Relaxed crystal structures

NaCaLaF6 (P3), relaxed in HSE06:
{"group": "P3", "cell": {"a": 6.089, "c": 3.773}, "sites": [["Na", "1a", 0, 0, 0], ["Ca", "1b", "1/3", "2/3", 0.237], ["La", "1c", "2/3", "1/3", 0.72], ["F", "3d", 0.0835, 0.6986, 0.7332], ["F", "3d", 0.3909, 0.0802, 0.2226]]}

CaPb2F6 (P-3m1), relaxed in HSE06:
{"group": "P-3m1", "cell": {"a": 4.107, "c": 10.051}, "sites": [["Ca", "1a", 0, 0, 0], ["Pb", "2d", "1/3", "2/3", 0.3226], ["F", "2c", 0, 0, 0.2298], ["F", "2d", "1/3", "2/3", 0.0703], ["F", "2d", "1/3", "2/3", 0.5887]]}

NaCaLuF6 (P3), relaxed in HSE06:
{"group": "P3", "cell": {"a": 5.968, "c": 3.521}, "sites": [["Na", "1a", 0, 0, 0], ["Ca", "1b", "1/3", "2/3", 0.2272], ["Lu", "1c", "2/3", "1/3", 0.7156], ["F", "3d", 0.0666, 0.6824, 0.7228], ["F", "3d", 0.402, 0.0962, 0.2183]]}

CaLu2O2F4 (P-3m1), relaxed in HSE06:
{"group": "P-3m1", "cell": {"a": 3.762, "c": 9.441}, "sites": [["Ca", "1a", 0, 0, 0], ["Lu", "2d", "1/3", "2/3", 0.355], ["F", "2c", 0, 0, 0.2482], ["F", "2d", "1/3", "2/3", 0.0915], ["O", "2d", "1/3", "2/3", 0.5888]]}

CaLu2O2F4 (I4/mmm), relaxed in HSE06:
{"group": "I4/mmm", "cell": {"a": 3.796, "c": 16.262}, "sites": [["Ca", "2a", 0, 0, 0], ["Lu", "4e", 0, 0, 0.3187], ["O", "4d", 0, 0.5, 0.25], ["F", "8g", 0, 0.5, 0.0849]]}

CaLu2O2F4 (P-1), relaxed in HSE06:
{"group": "P-1", "cell": {"a": 6.016, "b": 6.056, "c": 3.471, "alpha": 90.32, "beta": 89.59, "gamma": 121.4}, "sites": [["Ca", "1a", 0, 0, 0], ["Lu", "2i", 0.3625, 0.7091, 0.2589], ["O", "2i", 0.3826, 0.0822, 0.2506], ["F", "2i", 0.9358, 0.3224, 0.2481], ["F", "2i", 0.6944, 0.6023, 0.2472]]}

CaHf2O3F4 (R-3m), relaxed in HSE06:
{"group": "R-3m", "cell": {"a": 3.651, "c": 32.107}, "sites": [["Ca", "3a", 0, 0, 0], ["Hf", "6c", 0, 0, 0.4404], ["O", "3b", 0, 0, 0.5], ["O", "6c", 0, 0, 0.2232], ["F", "6c", 0, 0, 0.3616], ["F", "6c", 0, 0, 0.074]]}
